Relaxed structures from a DFT study of the aqueous cleavage of the Si-H bond of Si(SiH3)3-H (a cluster model of silicon) by F⁻; 3 further explicit waters

They can include metastable forms and fragments. Learned potentials proposed many of the starting structures.

The reactants' complex (1 F, 16 H, 3 O and 4 Si atoms, charge -1, singlet), relaxed in B3LYP-D4 in a continuum of water:
24
pbc="F F F"
Si 1.837 0.155 1.647
Si -0.294 -0.821 1.679
Si -1.968 0.789 1.362
Si -0.461 -2.525 0.079
H -0.497 -1.436 3.03
F 0.105 0.364 -0.9
O 2.115 -0.416 -2.368
O -1.814 0.309 -2.661
O 0.624 2.917 -1.062
H 2.702 -0.447 0.6
H 1.768 1.622 1.419
H 2.53 -0.049 2.953
H -2.879 0.838 2.542
H -2.81 0.48 0.178
H -1.399 2.151 1.197
H -0.744 -3.835 0.736
H -1.566 -2.273 -0.88
H 0.803 -2.689 -0.684
H 2.816 -0.656 -1.745
H 1.354 -0.139 -1.787
H -1.096 0.315 -1.97
H -2.635 0.252 -2.152
H 0.427 1.946 -0.97
H 1.083 3.148 -0.242

The products' complex (1 F, 16 H, 3 O and 4 Si atoms, charge -1, singlet), relaxed in B3LYP-D4 in a continuum of water:
24
pbc="F F F"
Si 1.413 0.879 0.805
Si -0.334 -0.444 -0.02
Si -1.695 0.561 -1.635
Si 0.14 -2.714 -0.301
H -1.671 2.577 1.309
F 0.98 -0.414 -1.713
O -0.126 -1.675 3.529
O -1.407 -0.584 1.372
O 2.044 1.531 -3.075
H 1.199 1.325 2.215
H 2.71 0.145 0.784
H 1.599 2.114 -0.008
H -1.102 1.832 -2.135
H -1.885 -0.33 -2.815
H -3.061 0.897 -1.132
H -0.261 -3.182 -1.656
H 1.598 -2.982 -0.155
H -0.558 -3.598 0.679
H -0.608 -1.263 2.769
H 0.528 -1.01 3.79
H -1.818 0.246 1.659
H -1.32 2.981 0.767
H 2.005 2.306 -2.497
H 1.628 0.802 -2.539

A reactant or product on its own (10 H and 4 Si atoms, singlet), relaxed in B3LYP-D4 in a continuum of water:
14
pbc="F F F"
Si -0.854 -2.035 -0.219
Si -0.554 0.232 0.304
Si -0.176 1.452 -1.663
Si 1.281 0.477 1.745
H 0.366 -2.557 -0.89
H -1.093 -2.835 1.012
H -2.01 -2.222 -1.136
H -1.78 0.748 0.977
H 1.048 0.942 -2.337
H 0.017 2.896 -1.365
H -1.321 1.314 -2.602
H 1.491 1.907 2.096
H 1.077 -0.292 3.001
H 2.51 -0.028 1.078
